Relaxed surfaces of GeCuAsSe (Pmn21)

Miller indices refer to the conventional cell with roughly a = 4.0 Å, b = 7.9 Å, c = 5.6 Å. A slab's termination, or an adsorbate's site, needn't be the most stable one. Unless it was free, the lattice is the bulk crystal's, which may come from another functional.

A (010) slab (2 As, 2 Cu, 2 Ge and 2 Se atoms), relaxed in RPBE:
8
Lattice="4.0498 0 0 0 5.741 0 0 0 20.2451" pbc="T T F"
Se 0 1.416 7.014
Cu 2.025 2.536 7.535
As 2.025 4.426 8.969
Ge 0 0.23 9.12
Ge 2.025 3.101 11.125
As 0 1.556 11.276
Cu 0 5.407 12.71
Se 2.025 4.287 13.231

A (010) slab with H added as an adsorbate (4 As, 4 Cu, 4 Ge, 1 H and 4 Se atoms), relaxed in RPBE with the first 8 atoms held:
17
Lattice="4.0498 5.741 0 -4.0498 5.741 0 0 0 20.2451" pbc="T T F"
Se 0 1.416 5.764
Se 0 7.157 5.764
Cu -2.025 8.277 6.285
Cu 2.025 8.277 6.285
As -2.025 4.426 7.719
As 2.025 4.426 7.719
Ge 0 0.23 7.87
Ge 0 5.971 7.87
Ge 2.038 3.111 9.821
Ge -1.953 3.052 9.909
As 0.092 1.56 10.036
As -0.036 7.382 9.957
Cu -0.952 5.792 11.358
Cu -3.787 5.46 11.498
H 1.055 5.197 11.715
Se 2.246 4.304 12.057
Se -2.044 3.985 12.225

A (010) slab with H added as an adsorbate (4 As, 4 Cu, 4 Ge, 1 H and 4 Se atoms), relaxed in RPBE with the first 8 atoms held:
17
Lattice="4.0498 5.741 0 -4.0498 5.741 0 0 0 20.2451" pbc="T T F"
Se 0 1.416 5.764
Se 0 7.157 5.764
Cu -2.025 8.277 6.285
Cu 2.025 8.277 6.285
As -2.025 4.426 7.719
As 2.025 4.426 7.719
Ge 0 0.23 7.87
Ge 0 5.971 7.87
Ge -2.021 3.211 9.938
Ge 2.023 3.212 9.938
As 0.002 7.409 9.998
As 0.002 1.749 10.421
Cu 0 5.597 11.476
Cu 0.002 11.123 11.541
H 0.001 2.45 11.823
Se -1.992 4.444 12.04
Se 1.994 4.449 12.038

A (010) slab with H added as an adsorbate (4 As, 4 Cu, 4 Ge, 1 H and 4 Se atoms), relaxed in RPBE with the first 8 atoms held:
17
Lattice="4.0498 5.741 0 -4.0498 5.741 0 0 0 20.2451" pbc="T T F"
Se 0 1.416 5.764
Se 0 7.157 5.764
Cu -2.025 8.277 6.285
Cu 2.025 8.277 6.285
As -2.025 4.426 7.719
As 2.025 4.426 7.719
Ge 0 0.23 7.87
Ge 0 5.971 7.87
Ge -2.134 3.11 9.901
Ge 2.086 3.143 9.878
As 0.017 1.669 9.984
As -0.051 7.284 10.044
H -2.829 6.5 11.142
Cu -0.011 5.382 11.498
Cu 0.086 11.248 11.49
Se 2.103 4.356 11.987
Se -2.021 4.186 12.089

A (010) slab with H added as an adsorbate (4 As, 4 Cu, 4 Ge, 1 H and 4 Se atoms), relaxed in RPBE with the first 8 atoms held:
17
Lattice="4.0498 5.741 0 -4.0498 5.741 0 0 0 20.2451" pbc="T T F"
Se 0 1.416 5.764
Se 0 7.157 5.764
Cu -2.025 8.277 6.285
Cu 2.025 8.277 6.285
As -2.025 4.426 7.719
As 2.025 4.426 7.719
Ge 0 0.23 7.87
Ge 0 5.971 7.87
H -1.042 2.213 9.926
Ge 2.027 3.097 9.88
Ge -2.359 3.368 10.008
As -0.073 7.315 10.037
As 0.333 1.263 10.095
Cu 0.027 5.455 11.509
Cu 0.11 10.861 11.525
Se 2.017 4.226 12.016
Se -1.87 4.201 12.236

A (010) slab (4 As, 4 Cu, 4 Ge and 4 Se atoms), relaxed in RPBE with the first 8 atoms held:
16
Lattice="4.0498 5.741 0 -4.0498 5.741 0 0 0 20.2451" pbc="T T F"
Se 0 1.416 5.764
Se 0 7.157 5.764
Cu -2.025 8.277 6.285
Cu 2.025 8.277 6.285
As -2.025 4.426 7.719
As 2.025 4.426 7.719
Ge 0 0.23 7.87
Ge 0 5.971 7.87
Ge -2.022 3.1 9.878
Ge 2.028 3.101 9.878
As 0.003 1.558 10.025
As 0.003 7.297 10.028
Cu 0.008 5.402 11.459
Cu 0.009 11.148 11.461
Se -2.018 4.291 11.986
Se 2.033 4.29 11.987
